Relaxed crystal structures

SnGe2 (P63/mmc), relaxed in r2SCAN:
{"group": "P6_3/mmc", "cell": {"a": 3.856, "c": 10.478}, "sites": [["Sn", "2b", 0, 0, 0.25], ["Ge", "4f", "1/3", "2/3", 0.0607]]}

SnGe2 (P-1), relaxed in r2SCAN:
{"group": "P-1", "cell": {"a": 7.319, "b": 7.322, "c": 7.328, "alpha": 80.43, "beta": 109.41, "gamma": 120.03}, "sites": [["Sn", "2i", 0.066, -0.0002, 0.2023], ["Sn", "2i", 0.3964, 0.6686, 0.1836], ["Ge", "2i", 0.7329, 0.3316, 0.2043], ["Ge", "2i", 0.0948, 0.3387, 0.3203], ["Ge", "2i", 0.7723, 0.6489, 0.3234], ["Ge", "2i", 0.4533, 0.0122, 0.3225]]}

SnGe2 (P42/ncm), relaxed in r2SCAN:
{"group": "P4_2/ncm", "origin": 2, "cell": {"a": 5.713, "c": 10.035}, "sites": [["Sn", "4b", 0.75, 0.25, 0.75], ["Ge", "8i", 0.0933, 0.0933, 0.4015]]}

SnGe2 (P-3), relaxed in r2SCAN:
{"group": "P-3", "cell": {"a": 7.99, "c": 34.882}, "sites": [["Ge", "2c", 0, 0, 0.0353], ["Ge", "6g", 0.5014, 0, 0.0352], ["Ge", "2d", "1/3", "2/3", 0.0591], ["Ge", "6g", 0.8309, 0.6665, 0.0591], ["Ge", "2d", "1/3", "2/3", 0.1295], ["Ge", "6g", 0.8264, 0.6667, 0.1296], ["Ge", "2d", "2/3", "1/3", 0.1537], ["Ge", "6g", 0.1761, 0.3337, 0.1535], ["Ge", "2d", "2/3", "1/3", 0.2246], ["Ge", "6g", 0.1822, 0.3226, 0.224], ["Ge", "2c", 0, 0, 0.2557], ["Ge", "6g", 0.4721, -0.0027, 0.2472], ["Sn", "6g", 0.3457, 0.0033, 0.3202], ["Sn", "6g", 0.6703, -0.0026, 0.3495], ["Sn", "6g", 0.67, -0.0007, 0.4313], ["Sn", "2c", 0, 0, 0.4598], ["Sn", "2d", "1/3", "2/3", 0.4592], ["Sn", "2d", "2/3", "1/3", 0.4586]]}

SnGe2 (C2/m), relaxed in r2SCAN:
{"group": "C2/m", "cell": {"a": 7.31, "b": 12.689, "c": 10.367, "beta": 89.94}, "sites": [["Ge", "4i", 0.0121, 0, 0.1185], ["Ge", "8j", 0.493, 0.1589, 0.1187], ["Ge", "4i", 0.3314, 0, 0.1943], ["Sn", "8j", 0.8335, 0.1673, 0.2059], ["Sn", "4i", 0.3195, 0, 0.4506], ["Ge", "8j", 0.8401, 0.1738, 0.462]]}

SnGe2 (Cmc21), relaxed in r2SCAN:
{"group": "Cmc2_1", "cell": {"a": 12.632, "b": 7.29, "c": 6.943}, "sites": [["Ge", "4a", 0, 0.1598, 0], ["Sn", "8b", 0.3359, 0.1682, 0.0018], ["Ge", "4a", 0, 0.1503, 0.359], ["Ge", "8b", 0.3421, 0.177, 0.3839]]}

SnGe2 (C2/m), relaxed in r2SCAN:
{"group": "I2/m", "cell": {"a": 5.996, "b": 4.224, "c": 12.646, "beta": 89.78}, "sites": [["Sn", "4i", 0.1369, 0, 0.9087], ["Ge", "4i", 0.1362, 0, 0.256], ["Ge", "4i", 0.1015, 0, 0.5846]]}

SnGe2 (P-1), relaxed in r2SCAN:
{"group": "P-1", "cell": {"a": 7.311, "b": 7.32, "c": 11.199, "alpha": 70.96, "beta": 89.91, "gamma": 119.95}, "sites": [["Ge", "2i", 0.6408, 0.2553, 0.1183], ["Ge", "2i", 0.2794, 0.5735, 0.1188], ["Ge", "2i", 0.9599, 0.9332, 0.1185], ["Ge", "2i", 0.9346, 0.2041, 0.1929], ["Sn", "2i", 0.5978, 0.5291, 0.2068], ["Sn", "2i", 0.2643, 0.8617, 0.2066], ["Sn", "2i", 0.8375, 0.0336, 0.4489], ["Ge", "2i", 0.5252, 0.3716, 0.4625], ["Ge", "2i", 0.1791, 0.6784, 0.4629]]}
